Relaxed structures: Pmc21 ScAlN2(110) [wurtzite (10-10)] on Fm-3m SrF2(110)

2 cells of ScAlN2(110) on 3 of SrF2(110), with [1-10] along [1-1-2]; the film is strained by +4.2% and +1.4% in the plane and −3.7% along its normal. The learned potential PET-MAD placed the film on the substrate, for up to three pairs of terminations. DFT then relaxed up to 6 Å on each side of the interface, with the rest of the substrate held and the rest of the film rigid, and the same atoms of each slab alone.

The interface (28 Al, 54 F, 56 N, 28 Sc and 27 Sr atoms), relaxed in r2SCAN+rVV10:
193
Lattice="4.0827 5.7739 0 -8.1655 5.7739 0 0 0 50.4" pbc="T T F"
F -6.123 4.419 7.15
F -2.04 4.419 7.15
F 2.042 4.419 7.15
F -6.123 7.128 7.158
F -2.04 7.128 7.158
F 2.042 7.128 7.158
Sr 0 0 7.286
Sr -4.083 5.774 7.286
Sr 0 5.774 7.286
Sr -2.042 2.887 9.11
Sr 2.04 2.887 9.11
Sr -2.042 8.661 9.11
F 0.001 1.447 9.198
F -4.082 4.326 9.196
F 0.001 4.326 9.196
F -4.082 7.221 9.198
F 0.001 7.221 9.198
F -4.082 10.1 9.196
Sr -0.001 0 11.234
F -2.041 1.446 11.2
F -2.041 4.326 11.199
F 2.042 4.326 11.199
Sr -4.083 5.774 11.234
Sr -0.001 5.774 11.234
F -6.124 7.22 11.2
F -2.041 7.22 11.2
F -2.041 10.1 11.199
F 0 1.444 13.255
Sr -2.041 2.887 13.255
Sr 2.041 2.887 13.255
F -4.083 4.33 13.255
F 0 4.33 13.255
F -4.083 7.217 13.255
F 0 7.217 13.255
Sr -2.041 8.661 13.255
F -4.083 10.104 13.255
Sr 0 0 15.297
F -2.041 1.444 15.297
F -6.124 4.33 15.297
F -2.041 4.33 15.297
F 2.041 4.33 15.297
Sr -4.083 5.774 15.297
Sr 0 5.774 15.297
F -6.124 7.217 15.297
F -2.041 7.217 15.297
F 0 1.444 17.338
Sr -2.041 2.887 17.338
Sr 2.041 2.887 17.338
F -4.083 4.33 17.338
F 0 4.33 17.338
F -4.083 7.217 17.338
F 0 7.217 17.338
Sr -2.041 8.661 17.338
F -4.083 10.104 17.338
Sr 0.013 5.799 19.328
F -2.006 1.463 19.395
F -2.077 4.339 19.378
F 2.066 4.341 19.397
Sr -8.142 5.766 19.384
Sr -4.121 5.773 19.408
F -6.194 7.218 19.353
F -2.013 7.196 19.384
F -2.036 10.061 19.419
F -4.183 7.376 21.153
F -0.038 4.375 21.291
Sr -2.01 2.963 21.368
F 0.101 7.286 21.373
F -0.011 1.575 21.465
Sr -2.154 8.544 21.491
Sr -6.082 8.707 21.461
F -3.999 10.196 21.465
F -4.123 4.237 21.558
F -2.278 6.54 22.905
F 1.983 4.553 23.223
Sr -0.06 5.824 23.23
Sr -0.158 0.175 23.433
F -1.37 3.88 23.75
F -5.545 6.944 23.703
Sr -3.97 4.967 23.867
F -2.567 9.973 24.027
F 1.697 7.188 24.074
N -0.373 8.582 25.615
Sc -5.289 7.356 25.724
Sc -0.944 4.15 25.832
N 3.819 5.604 25.796
Al 1.037 7.436 25.818
Al -2.96 10.173 25.848
N -2.615 5.332 26.003
N 1.235 2.674 26.103
N 0.425 5.748 26.442
Sc -1.862 7.26 26.436
Sc 2.21 4.501 26.512
N -5.587 5.404 26.487
N -3.659 8.537 26.509
Al -0.02 1.406 26.743
N -1.613 2.413 26.655
Al -4.044 4.298 26.725
Al 0.041 5.913 28.414
N -1.419 7.099 28.447
Al -4.036 8.776 28.423
N 2.672 4.205 28.487
Sc -6.043 5.734 28.513
N 0.308 1.125 28.614
Sc -1.998 2.844 28.602
N -3.804 4.026 28.594
Sc 1.19 2.979 29.262
N -0.575 4.286 29.289
Sc -2.888 5.872 29.27
N 1.436 6.785 29.304
N -4.651 7.154 29.307
N -2.641 9.698 29.282
Al 3.049 5.783 29.393
Al -1.056 8.674 29.379
Al -0.967 4.452 31.213
N 3.349 5.5 31.247
Al -5.05 7.338 31.213
N -0.733 8.387 31.247
N 1.632 2.747 31.274
N -2.451 5.634 31.274
Sc 1.068 7.174 31.26
Sc -3.014 10.061 31.26
Sc 0.147 1.539 32.089
N -1.604 2.836 32.102
Sc -3.936 4.426 32.089
Al 2.039 4.368 32.137
N 0.432 5.369 32.076
N -5.687 5.723 32.102
Al -2.044 7.255 32.137
N -3.65 8.256 32.076
Al -1.946 3.067 34.001
N 2.371 4.116 34.035
Sc 0.09 5.79 34.048
Al -6.029 5.954 34.001
N -1.712 7.003 34.035
Sc -3.993 8.677 34.048
N 0.653 1.362 34.062
N -3.429 4.249 34.062
Al 1.06 2.984 34.926
N -0.546 3.985 34.864
Al -3.022 5.871 34.926
Sc 3.251 5.929 34.878
N -4.629 6.871 34.864
N 1.5 7.226 34.891
Sc -0.832 8.816 34.878
N -2.583 10.113 34.891
N 1.392 2.732 36.824
Sc -0.889 4.406 36.837
N -2.691 5.619 36.824
Sc -4.972 7.293 36.837
Al 1.158 7.457 36.79
Al -2.925 10.344 36.79
N 3.757 5.752 36.851
N -0.325 8.639 36.851
Al 0.082 1.6 37.715
N -1.525 2.6 37.653
Al -4.001 4.487 37.715
Sc 2.272 4.545 37.666
N -5.608 5.487 37.653
N 0.521 5.841 37.679
Sc -1.811 7.432 37.666
N -3.562 8.728 37.679
N 0.392 1.305 39.611
Sc -1.883 2.97 39.648
N -3.691 4.191 39.611
N 2.751 4.316 39.647
Sc -5.965 5.857 39.648
Al 0.165 6.03 39.564
N -1.332 7.203 39.647
Al -3.918 8.916 39.564
Sc 1.254 3.091 40.392
N -0.452 4.408 40.406
Sc -2.828 5.978 40.392
N 1.545 6.935 40.44
N -4.535 7.295 40.406
N -2.538 9.822 40.44
Al 3.154 5.961 40.456
Al -0.929 8.848 40.456
N 1.754 2.84 42.413
Al -0.801 4.58 42.358
N -2.328 5.727 42.413
N 3.484 5.679 42.371
Sc 1.18 7.304 42.448
Al -4.884 7.466 42.358
N -0.598 8.566 42.371
Sc -2.902 10.191 42.448
Al 2.066 4.586 42.881
Al -2.017 7.473 42.881
N -1.382 2.892 42.998
N -5.465 5.779 42.998
Sc 0.193 1.71 43.2
Sc -3.89 4.597 43.2
N 0.573 5.497 43.216
N -3.51 8.384 43.216

The strained slab of Pmc21 ScAlN2(110) [wurtzite (10-10)] alone (28 Al, 56 N and 28 Sc atoms), relaxed in r2SCAN+rVV10:
112
Lattice="4.0827 5.7739 0 -8.1655 5.7739 0 0 0 30.72" pbc="T T F"
Sc -1.04 4.335 6.634
N 3.686 5.597 6.622
Sc -5.122 7.221 6.635
N -0.396 8.483 6.622
N 1.407 2.53 6.854
N -2.677 5.417 6.854
Al 0.961 7.378 6.948
Al -3.122 10.265 6.948
N -1.582 2.484 7.412
Sc 2.185 4.418 7.378
N -5.665 5.371 7.412
Sc -1.898 7.305 7.378
Al 0.002 1.425 7.476
Al -4.081 4.312 7.476
N 0.408 5.67 7.453
N -3.674 8.557 7.453
N 0.288 1.152 9.426
Sc -1.977 2.872 9.428
N -3.794 4.038 9.426
N 2.652 4.203 9.388
Sc -6.061 5.76 9.428
Al 0.024 5.897 9.366
N -1.431 7.09 9.388
Al -4.059 8.784 9.366
Sc 1.175 2.979 10.166
N -0.583 4.277 10.213
Sc -2.908 5.865 10.166
N 1.438 6.828 10.179
N -4.665 7.164 10.213
N -2.644 9.715 10.179
Al 3.043 5.807 10.259
Al -1.039 8.694 10.259
Al -0.97 4.471 12.108
N 3.346 5.52 12.143
Al -5.053 7.358 12.108
N -0.736 8.407 12.143
N 1.629 2.766 12.169
N -2.454 5.653 12.169
Sc 1.065 7.194 12.155
Sc -3.017 10.081 12.155
Sc 0.144 1.559 12.985
N -1.607 2.856 12.998
Sc -3.939 4.446 12.985
Al 2.036 4.388 13.033
N 0.429 5.388 12.971
N -5.69 5.742 12.998
Al -2.047 7.275 13.033
N -3.653 8.275 12.971
Al -1.949 3.087 14.897
N 2.368 4.136 14.931
Sc 0.087 5.81 14.944
Al -6.032 5.974 14.897
N -1.715 7.023 14.931
Sc -3.996 8.696 14.944
N 0.65 1.382 14.958
N -3.432 4.269 14.958
Al 1.057 3.003 15.821
N -0.549 4.004 15.76
Al -3.025 5.89 15.821
Sc 3.248 5.949 15.773
N -4.632 6.891 15.76
N 1.497 7.245 15.786
Sc -0.835 8.836 15.773
N -2.586 10.132 15.786
N 1.389 2.752 17.72
Sc -0.892 4.425 17.733
N -2.694 5.639 17.72
N 3.754 5.772 17.746
Sc -4.975 7.312 17.733
Al 1.155 7.477 17.686
N -0.328 8.659 17.746
Al -2.928 10.364 17.686
N -1.528 2.62 18.549
N -5.611 5.507 18.549
Al 0.079 1.619 18.61
Al -4.004 4.506 18.61
Sc 2.269 4.564 18.562
N 0.518 5.861 18.575
Sc -1.814 7.451 18.562
N -3.565 8.748 18.575
N 0.389 1.324 20.507
Sc -1.886 2.99 20.544
N -3.694 4.211 20.507
N 2.748 4.336 20.542
Sc -5.968 5.877 20.544
Al 0.162 6.049 20.46
N -1.335 7.223 20.542
Al -3.921 8.936 20.46
Sc 1.251 3.111 21.287
N -0.455 4.428 21.302
Sc -2.831 5.998 21.287
N 1.542 6.954 21.335
N -4.538 7.315 21.302
N -2.541 9.841 21.335
Al 3.151 5.981 21.352
Al -0.932 8.868 21.352
N 1.752 2.86 23.309
Al -0.804 4.599 23.253
N -2.331 5.747 23.309
N 3.481 5.698 23.267
Sc 1.177 7.324 23.344
Al -4.887 7.486 23.253
N -0.602 8.585 23.267
Sc -2.905 10.211 23.344
Al 2.063 4.606 23.777
Al -2.02 7.492 23.777
N -1.385 2.912 23.894
N -5.468 5.799 23.894
Sc 0.19 1.73 24.095
Sc -3.893 4.617 24.095
N 0.57 5.517 24.111
N -3.513 8.404 24.111
